Relaxed structures from a DFT study of these cases:
- tricarbonyl(trimethylenemethane)ruthenium adsorbed on a full inhibitor layer of HCOOH (bound by HCOOH + OH* → CHO2* + H2O; 1.4 per nm²) on methylated amorphous SiO2 (a model of SiOCH), with 2.8 Si-CH3 and 1.4 OH per nm²
- the reaction Ru(tmm)(CO)3 → Ru(tmm)(CO)2* + CO (Ru(tmm)(CO)3 = tricarbonyl(trimethylenemethane)ruthenium) at a full inhibitor layer of HCOOH (bound by HCOOH + OH* → CHO2* + H2O; 1.4 per nm²) on methylated amorphous SiO2 (a model of SiOCH), with 2.8 Si-CH3 and 1.4 OH per nm²
- the reaction [CHO2]* + Ru(tmm)(CO)3 → [CHO2]Ru(tmm)(CO)2* + CO (Ru(tmm)(CO)3 = tricarbonyl(trimethylenemethane)ruthenium) at a full inhibitor layer of HCOOH (bound by HCOOH + OH* → CHO2* + H2O; 1.4 per nm²) on methylated amorphous SiO2 (a model of SiOCH), with 2.8 Si-CH3 and 1.4 OH per nm²
- tricarbonyl(trimethylenemethane)ruthenium adsorbed on a full inhibitor layer of HCOOH (bound by HCOOH + OH* → CHO2* + H2O; 1.4 per nm²), less one molecule per cell, on methylated amorphous SiO2 (a model of SiOCH), with 2.8 Si-CH3 and 1.4 OH per nm²
- the reaction Ru(tmm)(CO)3 → Ru(tmm)(CO)2* + CO (Ru(tmm)(CO)3 = tricarbonyl(trimethylenemethane)ruthenium) at a full inhibitor layer of HCOOH (bound by HCOOH + OH* → CHO2* + H2O; 1.4 per nm²), less one molecule per cell, on methylated amorphous SiO2 (a model of SiOCH), with 2.8 Si-CH3 and 1.4 OH per nm²
- the reaction [CHO2]* + Ru(tmm)(CO)3 → [CHO2]Ru(tmm)(CO)2* + CO (Ru(tmm)(CO)3 = tricarbonyl(trimethylenemethane)ruthenium) at a full inhibitor layer of HCOOH (bound by HCOOH + OH* → CHO2* + H2O; 1.4 per nm²), less one molecule per cell, on methylated amorphous SiO2 (a model of SiOCH), with 2.8 Si-CH3 and 1.4 OH per nm²
- the reaction O-H* + Ru(tmm)(CO)3 → O-Ru(CO)3(tmm·H)* (Ru(tmm)(CO)3 = tricarbonyl(trimethylenemethane)ruthenium) at a full inhibitor layer of HCOOH (bound by HCOOH + OH* → CHO2* + H2O; 1.4 per nm²), less one molecule per cell, on methylated amorphous SiO2 (a model of SiOCH), with 2.8 Si-CH3 and 1.4 OH per nm²

They can include metastable forms and reference structures, such as a clean host or a free molecule. Learned potentials proposed many of the starting structures, and made any amorphous part.

A slab (C13H26O61RuSi29), relaxed in r2SCAN+rVV10 with the first 34 atoms held:
130
Lattice="12.0481 0 0 -0.1842 12.0409 0 0 0 27.5" pbc="T T F"
H 6.495 8.504 6
H 1.397 2.37 6.221
H 5.891 4.253 6.189
H 11.44 11.547 6.235
O 0.269 11.591 6.618
O 0.771 2.226 6.933
O 8.161 3.645 7.092
H 10.633 4.226 7.212
Si 6.606 3.958 7.436
Si 6.571 8.685 7.449
Si 0.771 0.764 7.654
O 7.192 10.182 7.743
H 2.94 4.14 7.884
Si 9.444 3.98 8.027
O 5.941 2.668 8.148
O 7.549 7.546 8.092
O 5.076 8.57 8.086
O 2.237 0.405 8.21
O 6.488 5.182 8.481
O 9.145 0.083 8.704
O 11.695 0.874 8.784
O 9.067 5.368 8.81
O 3.884 10.753 8.875
O 9.703 2.679 8.951
Si 7.654 6.183 8.968
Si 7.948 10.878 9
Si 3.326 0.06 9.347
Si 10.2 1.178 9.301
Si 4.285 9.267 9.312
O 8.806 9.659 9.647
O 2.968 8.441 9.835
O 6.863 11.426 10.101
O 5.329 9.28 10.562
O 2.308 11.819 10.685
Si 3.006 4.309 9.323
O 3.029 5.904 9.44
O 4.468 1.162 9.657
Si 5.352 2.517 9.661
O 4.363 3.74 9.988
O 1.775 3.642 10.14
O 7.337 6.44 10.532
Si 2.858 7.019 10.565
O 6.515 2.624 10.792
O 10.317 1.11 10.909
Si 9.191 9.491 11.22
O 1.406 6.792 11.251
O 11.701 3.294 11.528
O 10.655 10.077 11.502
O 4.142 7.017 11.568
Si 1.271 3.346 11.651
O 9.015 7.98 11.741
Si 7.084 11.481 11.71
O 8.993 3.183 11.786
Si 10.417 2.396 11.901
Si 4.973 8.386 11.911
Si 7.554 2.447 12.022
Si 7.695 7.06 11.975
Si 2.002 0.314 12.124
O 7.892 0.868 12.098
O 8.175 10.374 12.101
O 1.951 1.951 12.171
O 0.306 11.877 12.362
O 6.41 7.93 12.517
O 1.647 4.599 12.643
Si 1.132 6.157 12.722
O 5.84 11.219 12.702
O 3.95 9.232 12.836
Si 11.4 10.665 12.805
O 8.058 5.942 13.078
O 11.662 6.206 13.295
O 0.217 9.416 13.331
O 2.741 11.634 13.252
O 10.7 1.892 13.409
O 7.014 2.83 13.5
O 1.899 7.22 13.702
Si 3.351 10.274 13.928
O 10.375 11.335 13.914
Si 1.11 8.512 14.344
Si 5.957 11.22 14.364
Si 10.191 0.79 14.457
O 3.829 2.879 14.61
H 7.202 9.169 14.607
Si 8.413 5.904 14.672
O 6.155 0.718 14.815
H 8.306 10.513 14.789
O 8.68 1.136 14.866
Si 7.22 1.928 14.867
C 2.82 2.459 14.889
Si 11.32 6.503 14.902
O 2.245 9.533 14.863
O 4.546 10.655 14.916
O 8.961 4.334 15.004
O 9.729 6.813 14.967
C 7.305 10.169 15.027
H 6.104 5.676 15.4
H 6.582 7.361 15.366
O 0.05 7.878 15.383
H 11.773 4.136 15.493
C 6.923 6.36 15.635
H 0.923 0.504 15.701
H 1.085 5.21 15.784
O 10.988 1.059 15.884
C -0.002 5.12 15.878
H 7.198 10.1 16.112
C 0.201 1.083 16.291
C 9.341 4.075 16.278
C 6.78 2.784 16.435
H 9.757 3.065 16.37
H 6.92 3.856 16.49
H 5.715 2.592 16.581
H 7.109 6.335 16.707
H 2.814 11.696 16.8
H 4.491 0.706 16.905
H 11.808 5.165 16.94
O 9.232 4.848 17.188
O 0.492 1.716 17.278
H 7.306 2.328 17.277
O 3.567 4.491 17.339
C 3.58 0.365 17.378
C 3.047 3.525 17.704
Ru 2.362 1.942 18.445
C 3.525 0.272 18.801
H 1.457 11.243 18.81
H 5.07 1.785 19.068
C 2.092 11.928 19.363
C 4.157 1.376 19.486
C 1.523 2.836 19.879
H 1.975 11.926 20.438
H 4.087 1.421 20.566
O 1.101 3.348 20.817

A slab (C12H26O60RuSi29), relaxed in r2SCAN+rVV10 with the first 34 atoms held:
128
Lattice="12.0481 0 0 -0.1842 12.0409 0 0 0 30" pbc="T T F"
H 6.495 8.504 6
H 1.397 2.37 6.221
H 5.891 4.253 6.189
H 11.44 11.547 6.235
O 0.269 11.591 6.618
O 0.771 2.226 6.933
O 8.161 3.645 7.092
H 10.633 4.226 7.212
Si 6.606 3.958 7.436
Si 6.571 8.685 7.449
Si 0.771 0.764 7.654
O 7.192 10.182 7.744
H 2.94 4.14 7.884
Si 9.444 3.98 8.027
O 5.941 2.668 8.148
O 7.549 7.546 8.092
O 5.076 8.57 8.086
O 2.237 0.405 8.21
O 6.488 5.182 8.481
O 9.145 0.083 8.704
O 11.695 0.874 8.784
O 9.067 5.368 8.81
O 3.884 10.753 8.875
O 9.703 2.679 8.951
Si 7.654 6.183 8.968
Si 7.948 10.878 9.001
Si 3.326 0.06 9.346
Si 10.2 1.178 9.301
Si 4.285 9.267 9.312
O 8.806 9.659 9.647
O 2.968 8.441 9.835
O 6.863 11.426 10.101
O 5.329 9.28 10.562
O 2.308 11.819 10.685
Si 3.013 4.297 9.332
O 3.007 5.892 9.469
O 4.475 1.163 9.66
Si 5.364 2.515 9.667
O 4.384 3.746 9.99
O 1.803 3.593 10.155
O 7.308 6.457 10.518
Si 2.849 7.023 10.581
O 6.543 2.63 10.797
O 10.326 1.092 10.905
Si 9.203 9.479 11.213
O 1.409 6.792 11.295
O 10.682 10.015 11.49
O 11.733 3.264 11.556
O 4.138 7.031 11.579
Si 1.309 3.31 11.674
O 9.02 7.965 11.717
Si 7.092 11.467 11.713
Si 10.474 2.336 11.928
O 9.044 3.154 11.883
Si 4.973 8.398 11.92
Si 7.576 2.413 12.027
Si 7.678 7.087 11.952
Si 2.004 0.286 12.137
O 7.936 0.848 12.054
O 8.177 10.353 12.097
O 1.964 1.921 12.218
O 0.309 11.821 12.303
O 6.414 7.962 12.515
O 1.697 4.572 12.646
O 5.862 11.276 12.743
Si 1.164 6.117 12.757
Si 11.449 10.597 12.787
O 3.998 9.236 12.891
O 8.011 5.964 13.038
O 2.754 11.589 13.228
O 0.28 9.35 13.306
O 10.769 1.809 13.423
O 11.703 6.117 13.362
O 7.049 2.76 13.521
H 9.201 3.897 13.719
O 1.935 7.164 13.747
O 10.395 11.226 13.882
Si 3.349 10.274 13.962
Si 10.262 0.677 14.447
Si 1.142 8.469 14.362
Si 5.95 11.255 14.406
O 9.159 4.264 14.613
Si 8.504 5.765 14.58
H 7.019 9.118 14.717
H 8.256 10.364 14.724
O 8.733 0.995 14.792
O 6.2 0.736 14.935
Si 7.348 1.875 14.892
Si 11.313 6.463 14.945
O 2.278 9.479 14.895
O 9.721 6.786 14.972
O 4.518 10.729 14.96
C 7.248 10.13 15.054
O 1.028 0.204 15.301
O 3.503 2.333 15.287
H 6.218 5.499 15.415
O 0.068 7.837 15.395
C 7.102 6.055 15.73
H 6.848 7.117 15.719
H 11.413 4.149 15.767
O 11.017 0.871 15.918
H 0.898 5.01 16.019
C 0.255 0.586 16.137
C 11.857 5.101 16.057
H 7.219 10.141 16.146
C 3.51 2.092 16.403
C 7.252 2.789 16.475
H 6.388 3.453 16.499
H 8.148 3.365 16.685
H 7.34 5.784 16.758
H 11.582 5.311 17.093
H 0.521 0.749 17.188
H 2.754 11.179 17.189
H 7.112 2.047 17.263
H 5.133 11.786 17.29
C 2.634 11.618 18.172
C 5.152 0.165 18.273
Ru 3.524 1.71 18.29
C 1.855 2.54 18.692
H 1.687 11.437 18.668
H 6.031 0.449 18.839
C 4.613 3.193 18.798
O 0.846 3.015 18.956
C 3.786 11.838 18.986
O 5.285 4.059 19.13
C 3.734 0.537 20.188
H 2.8 0.388 20.716
H 4.581 0.832 20.794

A slab (C12H26O60RuSi29), relaxed in r2SCAN+rVV10 with the first 34 atoms held:
128
Lattice="12.0481 0 0 -0.1842 12.0409 0 0 0 30" pbc="T T F"
H 6.495 8.504 6
H 1.397 2.37 6.221
H 5.891 4.253 6.189
H 11.44 11.547 6.236
O 0.269 11.591 6.618
O 0.771 2.226 6.933
O 8.161 3.645 7.092
H 10.633 4.226 7.212
Si 6.606 3.958 7.436
Si 6.571 8.685 7.449
Si 0.771 0.764 7.654
O 7.192 10.182 7.744
H 2.94 4.14 7.884
Si 9.444 3.98 8.027
O 5.941 2.668 8.148
O 7.549 7.546 8.092
O 5.076 8.57 8.086
O 2.237 0.405 8.21
O 6.488 5.182 8.481
O 9.145 0.083 8.704
O 11.695 0.874 8.784
O 9.067 5.368 8.81
O 3.884 10.753 8.875
O 9.703 2.679 8.951
Si 7.654 6.183 8.968
Si 7.948 10.878 9.001
Si 3.326 0.06 9.346
Si 10.2 1.178 9.301
Si 4.285 9.267 9.312
O 8.806 9.659 9.647
O 2.968 8.441 9.835
O 6.863 11.426 10.101
O 5.329 9.28 10.562
O 2.308 11.819 10.685
Si 3.013 4.297 9.331
O 3.01 5.892 9.465
O 4.475 1.163 9.66
Si 5.365 2.514 9.668
O 4.383 3.745 9.99
O 1.801 3.597 10.154
O 7.306 6.46 10.516
Si 2.851 7.022 10.578
O 6.541 2.629 10.802
O 10.324 1.09 10.906
Si 9.201 9.479 11.214
O 1.41 6.79 11.289
O 10.676 10.024 11.49
O 11.732 3.26 11.555
O 4.14 7.028 11.577
Si 1.306 3.311 11.672
O 9.019 7.965 11.717
Si 7.089 11.465 11.715
Si 10.471 2.334 11.93
O 9.042 3.152 11.882
Si 4.973 8.396 11.918
Si 7.575 2.412 12.033
Si 7.677 7.087 11.952
Si 2.004 0.289 12.136
O 7.931 0.846 12.062
O 8.174 10.351 12.097
O 1.969 1.924 12.217
O 0.309 11.825 12.3
O 6.413 7.961 12.516
O 1.693 4.573 12.646
O 5.862 11.266 12.746
Si 1.159 6.118 12.751
Si 11.444 10.606 12.785
O 3.99 9.231 12.884
O 8.007 5.957 13.032
O 2.761 11.593 13.222
O 0.271 9.354 13.299
O 10.763 1.814 13.427
O 11.698 6.123 13.35
O 7.055 2.762 13.529
H 9.206 3.888 13.729
O 1.929 7.167 13.742
O 10.4 11.235 13.888
Si 3.35 10.276 13.953
Si 1.131 8.473 14.353
Si 5.952 11.251 14.411
Si 10.269 0.685 14.463
O 9.165 4.266 14.618
Si 8.503 5.763 14.574
H 8.26 10.356 14.709
O 8.739 1.002 14.812
H 7.017 9.115 14.755
O 6.196 0.735 14.927
Si 7.346 1.872 14.901
Si 11.304 6.467 14.933
O 2.273 9.481 14.88
O 9.714 6.794 14.957
O 4.523 10.709 14.955
C 7.257 10.135 15.062
O 1.067 0.34 15.248
H 6.225 5.473 15.429
O 0.062 7.839 15.388
H 11.471 4.139 15.688
C 7.103 6.049 15.724
H 6.828 7.106 15.697
O 11.036 0.874 15.928
H 3.483 7.521 15.915
C 11.839 5.101 16.042
C 0.296 0.648 16.115
H 0.883 5.071 16.087
H 7.249 10.171 16.155
C 7.227 2.774 16.49
H 6.319 3.377 16.539
H 8.087 3.406 16.688
H 3.41 5.858 16.697
H 7.35 5.805 16.758
C 3.646 6.912 16.793
H 4.646 9.367 17.042
H 11.476 5.258 17.059
H 0.568 0.785 17.169
H 7.159 2.016 17.275
C 4.663 7.303 17.718
O 0.982 9.965 17.65
C 4.811 8.714 17.891
C 1.698 9.153 18.019
Ru 2.912 7.838 18.708
H 5.485 9.076 18.658
H 4.504 5.469 18.865
C 4.721 6.529 18.918
C 1.594 6.525 19.132
O 0.824 5.712 19.375
H 5.392 6.839 19.709
C 3.024 8.616 20.448
O 3.139 9.078 21.488

A slab (C5H20O57Si29), relaxed in r2SCAN+rVV10 with the first 34 atoms held:
111
Lattice="12.0481 0 0 -0.1842 12.0409 0 0 0 25" pbc="T T F"
H 6.495 8.504 6
H 1.397 2.37 6.221
H 5.891 4.253 6.189
H 11.44 11.547 6.235
O 0.269 11.591 6.618
O 0.771 2.226 6.933
O 8.161 3.645 7.092
H 10.633 4.226 7.212
Si 6.606 3.958 7.436
Si 6.571 8.685 7.449
Si 0.771 0.764 7.654
O 7.192 10.182 7.744
H 2.94 4.14 7.884
Si 9.444 3.98 8.027
O 5.941 2.668 8.148
O 7.549 7.546 8.092
O 5.076 8.57 8.086
O 2.237 0.405 8.21
O 6.488 5.182 8.481
O 9.145 0.083 8.704
O 11.695 0.874 8.784
O 9.067 5.368 8.81
O 3.884 10.753 8.875
O 9.703 2.679 8.951
Si 7.654 6.183 8.968
Si 7.948 10.878 9.001
Si 3.326 0.06 9.347
Si 10.2 1.178 9.301
Si 4.285 9.267 9.312
O 8.806 9.659 9.647
O 2.968 8.441 9.835
O 6.863 11.426 10.101
O 5.329 9.28 10.562
O 2.308 11.819 10.685
Si 3.013 4.296 9.331
O 3.004 5.891 9.469
O 4.475 1.164 9.66
Si 5.365 2.515 9.667
O 4.384 3.747 9.99
O 1.804 3.591 10.153
O 7.306 6.458 10.517
Si 2.849 7.023 10.58
O 6.541 2.629 10.802
O 10.324 1.09 10.905
Si 9.2 9.48 11.214
O 1.408 6.793 11.293
O 10.676 10.022 11.493
O 11.733 3.261 11.552
O 4.139 7.028 11.576
Si 1.308 3.308 11.671
O 9.017 7.966 11.718
Si 7.089 11.466 11.714
Si 10.472 2.336 11.926
O 9.043 3.154 11.881
Si 4.969 8.398 11.919
Si 7.576 2.412 12.03
Si 7.674 7.088 11.951
Si 2.006 0.285 12.138
O 7.934 0.847 12.059
O 8.174 10.352 12.098
O 1.968 1.922 12.219
O 0.309 11.823 12.3
O 6.411 7.961 12.516
O 1.693 4.572 12.644
O 5.86 11.272 12.743
Si 1.159 6.117 12.753
Si 11.449 10.601 12.786
O 3.987 9.232 12.884
O 8.005 5.96 13.034
O 2.757 11.587 13.226
O 0.278 9.351 13.298
O 10.765 1.815 13.423
O 11.697 6.118 13.356
O 7.057 2.762 13.528
H 9.204 3.89 13.727
O 1.929 7.161 13.748
O 10.409 11.235 13.894
Si 3.35 10.272 13.963
Si 1.139 8.471 14.356
Si 5.949 11.251 14.409
Si 10.271 0.686 14.457
O 9.161 4.266 14.617
Si 8.5 5.764 14.574
H 7.038 9.122 14.705
H 8.266 10.378 14.725
O 8.742 1 14.808
O 6.198 0.736 14.927
Si 7.348 1.87 14.898
Si 11.304 6.471 14.936
O 2.271 9.482 14.89
O 9.712 6.793 14.963
C 7.259 10.134 15.05
O 4.525 10.711 14.955
O 1.071 0.367 15.253
H 6.223 5.473 15.425
O 0.06 7.843 15.387
C 7.099 6.048 15.726
H 6.828 7.106 15.703
H 11.392 4.163 15.773
O 11.035 0.893 15.925
H 0.88 5.019 16.027
C 0.297 0.689 16.111
C 11.839 5.114 16.058
H 7.225 10.138 16.142
C 7.236 2.77 16.49
H 6.334 3.379 16.542
H 8.103 3.394 16.688
H 7.349 5.793 16.756
H 11.558 5.338 17.09
H 0.571 0.858 17.161
H 7.164 2.01 17.272

A slab (C12H26O60RuSi29), relaxed in r2SCAN+rVV10 with the first 34 atoms held:
128
Lattice="12.0481 0 0 -0.1842 12.0409 0 0 0 30" pbc="T T F"
H 6.495 8.504 6
H 1.397 2.37 6.221
H 5.891 4.253 6.189
H 11.44 11.547 6.235
O 0.269 11.591 6.618
O 0.771 2.226 6.933
O 8.161 3.645 7.092
H 10.633 4.226 7.212
Si 6.606 3.958 7.436
Si 6.571 8.685 7.449
Si 0.771 0.764 7.654
O 7.192 10.182 7.744
H 2.94 4.14 7.884
Si 9.444 3.98 8.027
O 5.941 2.668 8.148
O 7.549 7.546 8.092
O 5.076 8.57 8.086
O 2.237 0.405 8.21
O 6.488 5.182 8.481
O 9.145 0.083 8.704
O 11.695 0.874 8.784
O 9.067 5.368 8.81
O 3.884 10.753 8.875
O 9.703 2.679 8.951
Si 7.654 6.183 8.968
Si 7.948 10.878 9.001
Si 3.326 0.06 9.346
Si 10.2 1.178 9.301
Si 4.285 9.267 9.312
O 8.806 9.659 9.647
O 2.968 8.441 9.835
O 6.863 11.426 10.101
O 5.329 9.28 10.562
O 2.308 11.819 10.685
Si 3.02 4.311 9.324
O 3.068 5.907 9.415
O 4.47 1.161 9.655
Si 5.351 2.513 9.653
O 4.372 3.739 9.991
O 1.8 3.663 10.171
Si 2.866 7.012 10.543
O 7.376 6.365 10.561
O 6.531 2.624 10.76
O 10.301 1.086 10.91
O 1.398 6.778 11.183
Si 9.197 9.457 11.217
O 11.706 3.262 11.493
O 10.673 10.013 11.501
O 4.129 7.016 11.57
O 9.016 3.187 11.733
Si 1.269 3.345 11.669
O 9.008 7.947 11.738
Si 7.101 11.472 11.712
Si 10.424 2.382 11.883
Si 4.969 8.385 11.902
Si 7.575 2.469 11.976
Si 7.698 7.015 12.01
Si 1.986 0.308 12.128
O 7.867 0.881 12.114
O 8.2 10.372 12.092
O 1.95 1.955 12.207
O 0.277 11.878 12.293
O 6.418 7.94 12.443
O 1.546 4.626 12.663
Si 1.066 6.199 12.658
O 5.88 11.174 12.727
Si 11.381 10.683 12.79
O 3.985 9.221 12.871
O 11.569 6.382 13.132
O 2.733 11.592 13.22
O 7.967 6.005 13.258
O 10.678 1.922 13.414
O 7.064 2.939 13.441
O 0.209 9.475 13.396
O 1.861 7.226 13.648
O 10.275 11.353 13.819
Si 3.352 10.27 13.939
Si 1.111 8.516 14.34
Si 10.14 0.79 14.419
Si 5.933 11.318 14.378
H 6.482 8.219 14.566
O 6.058 0.856 14.675
Si 11.128 6.662 14.71
H 8.018 9.949 14.658
Si 7.184 2.006 14.782
O 9.622 7.249 14.788
O 8.647 1.232 14.85
Si 8.186 6.423 14.87
O 2.287 9.475 14.881
O 4.54 10.706 14.929
H 10.969 4.245 15.053
O 0.943 0.224 15.25
H 5.83 6.714 15.159
C 6.666 7.415 15.264
C 7.332 10.519 15.284
O 0.057 7.83 15.365
H 0.508 4.882 15.505
C 11.479 5.07 15.553
H 7.911 11.268 15.818
O 10.933 0.894 15.887
O 8.407 5.335 16.049
H 6.903 9.851 16.026
C 0.165 0.569 16.094
H 5.659 3.193 16.156
C 6.702 2.894 16.301
H 6.63 7.825 16.268
H 7.296 3.776 16.508
H 9.469 3.459 16.614
H 11.171 5.083 16.59
H 6.725 2.187 17.133
H 0.42 0.668 17.159
O 9.251 8.792 17.484
H 10.878 2.977 17.552
C 9.797 3.092 17.589
C 8.88 7.725 17.621
H 9.343 2.118 17.76
O 5.212 6.034 17.868
C 6.35 6.056 17.886
Ru 8.253 5.976 18.144
H 11.17 5.277 18.471
C 9.411 4.05 18.671
H 7.456 3.196 18.891
C 10.227 5.158 18.988
C 8.125 3.967 19.244
C 8.033 6.649 19.854
H 10.223 5.56 19.994
H 7.965 4.274 20.271
O 7.881 7.101 20.896

A slab (C12H26O60RuSi29), relaxed in r2SCAN+rVV10 with the first 34 atoms held:
128
Lattice="12.0481 0 0 -0.1842 12.0409 0 0 0 30" pbc="T T F"
H 6.495 8.504 6
H 1.397 2.37 6.221
H 5.891 4.253 6.189
H 11.44 11.547 6.235
O 0.269 11.591 6.618
O 0.771 2.226 6.933
O 8.161 3.645 7.092
H 10.633 4.226 7.212
Si 6.606 3.958 7.436
Si 6.571 8.685 7.449
Si 0.771 0.764 7.654
O 7.192 10.182 7.744
H 2.94 4.14 7.884
Si 9.444 3.98 8.027
O 5.941 2.668 8.148
O 7.549 7.546 8.092
O 5.076 8.57 8.086
O 2.237 0.405 8.21
O 6.488 5.182 8.481
O 9.145 0.083 8.704
O 11.695 0.874 8.784
O 9.067 5.368 8.81
O 3.884 10.753 8.875
O 9.703 2.679 8.951
Si 7.654 6.183 8.968
Si 7.948 10.878 9.001
Si 3.326 0.06 9.346
Si 10.2 1.178 9.301
Si 4.285 9.267 9.312
O 8.806 9.659 9.647
O 2.968 8.441 9.835
O 6.863 11.426 10.101
O 5.329 9.28 10.562
O 2.308 11.819 10.685
Si 3.015 4.298 9.325
O 3.021 5.894 9.45
O 4.473 1.163 9.657
Si 5.361 2.514 9.668
O 4.38 3.746 9.985
O 1.793 3.607 10.138
O 7.304 6.451 10.519
Si 2.86 7.019 10.564
O 6.527 2.622 10.809
O 10.321 1.09 10.904
Si 9.188 9.476 11.22
O 1.411 6.794 11.261
O 11.703 3.285 11.516
O 10.659 10.015 11.533
Si 1.277 3.31 11.646
O 4.14 7.022 11.573
O 9.009 7.96 11.717
Si 7.08 11.467 11.716
O 9.019 3.166 11.845
Si 10.448 2.357 11.902
Si 4.969 8.394 11.915
Si 7.566 2.41 12.033
Si 7.669 7.08 11.956
Si 1.993 0.28 12.137
O 7.928 0.846 12.068
O 8.161 10.348 12.1
O 1.911 1.913 12.184
O 0.319 11.767 12.323
O 6.406 7.956 12.517
O 1.659 4.571 12.628
Si 1.152 6.124 12.716
O 5.849 11.27 12.742
Si 11.42 10.59 12.833
O 3.976 9.229 12.871
O 7.998 5.963 13.051
O 2.751 11.597 13.235
O 11.685 6.176 13.296
O 10.733 1.851 13.399
O 0.184 9.311 13.399
O 7.089 2.766 13.543
C 4.244 3.372 13.596
H 9.162 3.876 13.744
O 1.928 7.157 13.721
Si 3.355 10.273 13.948
O 10.426 11.276 13.945
Si 1.139 8.44 14.37
Si 5.951 11.251 14.41
Si 10.287 0.741 14.475
O 9.164 4.269 14.626
Si 8.497 5.766 14.592
O 4.13 3.746 14.654
H 7.06 9.13 14.703
H 8.27 10.405 14.744
O 8.754 1.008 14.847
O 6.2 0.74 14.916
Si 7.356 1.871 14.919
Si 11.31 6.374 14.901
O 2.263 9.478 14.869
O 9.742 6.769 14.962
O 4.522 10.706 14.95
O 1.141 1.067 15.051
H 11.814 4.024 15.149
C 7.262 10.143 15.054
O 0.124 7.719 15.443
H 6.231 5.509 15.481
H 6.871 7.136 15.748
C 11.865 4.88 15.824
C 7.121 6.073 15.762
O 11.099 1.049 15.893
C 0.379 1.227 15.965
H 7.22 10.136 16.145
H 0.848 5.001 16.166
C 7.216 2.775 16.504
H 6.312 3.383 16.54
H 0.752 10.727 16.535
H 8.079 3.401 16.715
H 11.243 4.659 16.69
H 7.391 5.821 16.788
H 0.675 1.542 16.973
H 7.133 2.019 17.288
H 2.483 9.111 17.326
C 0.173 10.499 17.423
C 9.911 8.377 17.561
O 8.764 8.469 17.627
H 11.371 11.135 17.632
Ru 11.788 8.308 17.673
C 1.858 8.922 18.191
C 11.859 6.616 18.481
C 0.827 9.849 18.512
H 2.299 8.34 18.989
O 11.912 5.658 19.122
C -0.091 9.376 19.523
H 11.096 9.988 19.764
H 0.304 8.791 20.345

A slab (C11H26O59RuSi29), relaxed in r2SCAN+rVV10 with the first 34 atoms held:
126
Lattice="12.0481 0 0 -0.1842 12.0409 0 0 0 30" pbc="T T F"
H 6.495 8.504 6
H 1.397 2.37 6.221
H 5.891 4.253 6.189
H 11.44 11.547 6.235
O 0.269 11.591 6.618
O 0.771 2.226 6.933
O 8.161 3.645 7.092
H 10.633 4.226 7.212
Si 6.606 3.958 7.436
Si 6.571 8.685 7.449
Si 0.771 0.764 7.654
O 7.192 10.182 7.744
H 2.94 4.14 7.884
Si 9.444 3.98 8.027
O 5.941 2.668 8.148
O 7.549 7.546 8.092
O 5.076 8.57 8.086
O 2.237 0.405 8.21
O 6.488 5.182 8.481
O 9.145 0.083 8.704
O 11.695 0.874 8.784
O 9.067 5.368 8.81
O 3.884 10.753 8.875
O 9.703 2.679 8.951
Si 7.654 6.183 8.968
Si 7.948 10.878 9.001
Si 3.326 0.06 9.346
Si 10.2 1.178 9.301
Si 4.285 9.267 9.312
O 8.806 9.659 9.647
O 2.968 8.441 9.835
O 6.863 11.426 10.101
O 5.329 9.28 10.562
O 2.308 11.819 10.685
Si 3.014 4.296 9.326
O 3.025 5.893 9.447
O 4.474 1.161 9.656
Si 5.361 2.513 9.666
O 4.378 3.741 9.991
O 1.794 3.607 10.143
O 7.306 6.453 10.518
Si 2.863 7.017 10.563
O 6.528 2.622 10.804
O 10.321 1.092 10.905
Si 9.191 9.479 11.22
O 1.415 6.788 11.26
O 11.714 3.277 11.529
O 10.66 10.023 11.533
O 4.144 7.02 11.568
Si 1.289 3.309 11.656
O 9.013 7.962 11.716
Si 7.08 11.466 11.716
Si 10.451 2.355 11.907
O 9.02 3.165 11.854
Si 4.971 8.392 11.914
Si 7.564 2.41 12.033
Si 7.672 7.082 11.954
Si 1.998 0.281 12.14
O 7.927 0.846 12.066
O 8.162 10.348 12.1
O 1.941 1.916 12.191
O 0.319 11.78 12.326
O 6.409 7.958 12.516
O 1.674 4.571 12.634
Si 1.159 6.121 12.717
O 5.849 11.267 12.741
Si 11.418 10.6 12.836
O 3.976 9.222 12.872
O 8.002 5.962 13.045
O 2.752 11.587 13.234
O 11.69 6.168 13.294
O 10.733 1.852 13.406
O 0.18 9.322 13.405
O 7.054 2.765 13.53
H 9.162 3.873 13.743
O 1.926 7.163 13.718
O 10.415 11.283 13.943
Si 3.355 10.265 13.951
Si 1.134 8.442 14.37
Si 5.95 11.247 14.41
Si 10.271 0.746 14.478
O 9.146 4.261 14.628
Si 8.493 5.763 14.588
H 7.065 9.129 14.703
H 8.272 10.406 14.738
O 8.737 1.023 14.837
O 6.19 0.734 14.917
Si 7.332 1.877 14.909
Si 11.31 6.369 14.898
O 2.262 9.474 14.873
O 9.742 6.762 14.956
O 4.524 10.693 14.951
O 1.117 1.019 15.071
H 11.806 4.016 15.146
C 7.265 10.143 15.052
O 0.12 7.715 15.441
H 6.221 5.529 15.461
H 6.879 7.146 15.746
C 11.858 4.873 15.821
C 7.115 6.08 15.753
O 11.072 1.046 15.903
C 0.355 1.198 15.981
H 7.227 10.138 16.143
H 0.84 4.99 16.166
C 7.187 2.783 16.494
H 6.28 3.386 16.529
H 0.755 10.719 16.552
H 8.046 3.412 16.706
H 11.232 4.653 16.685
H 7.375 5.817 16.779
H 0.652 1.51 16.99
H 7.105 2.026 17.278
H 2.477 9.099 17.341
C 0.171 10.487 17.436
C 9.903 8.369 17.555
O 8.756 8.461 17.621
H 11.368 11.125 17.642
Ru 11.78 8.296 17.673
C 1.849 8.906 18.202
C 11.849 6.602 18.476
C 0.818 9.832 18.525
H 2.287 8.319 18.999
O 11.901 5.642 19.113
C -0.105 9.355 19.529
H 11.081 9.967 19.769
H 0.285 8.766 20.35
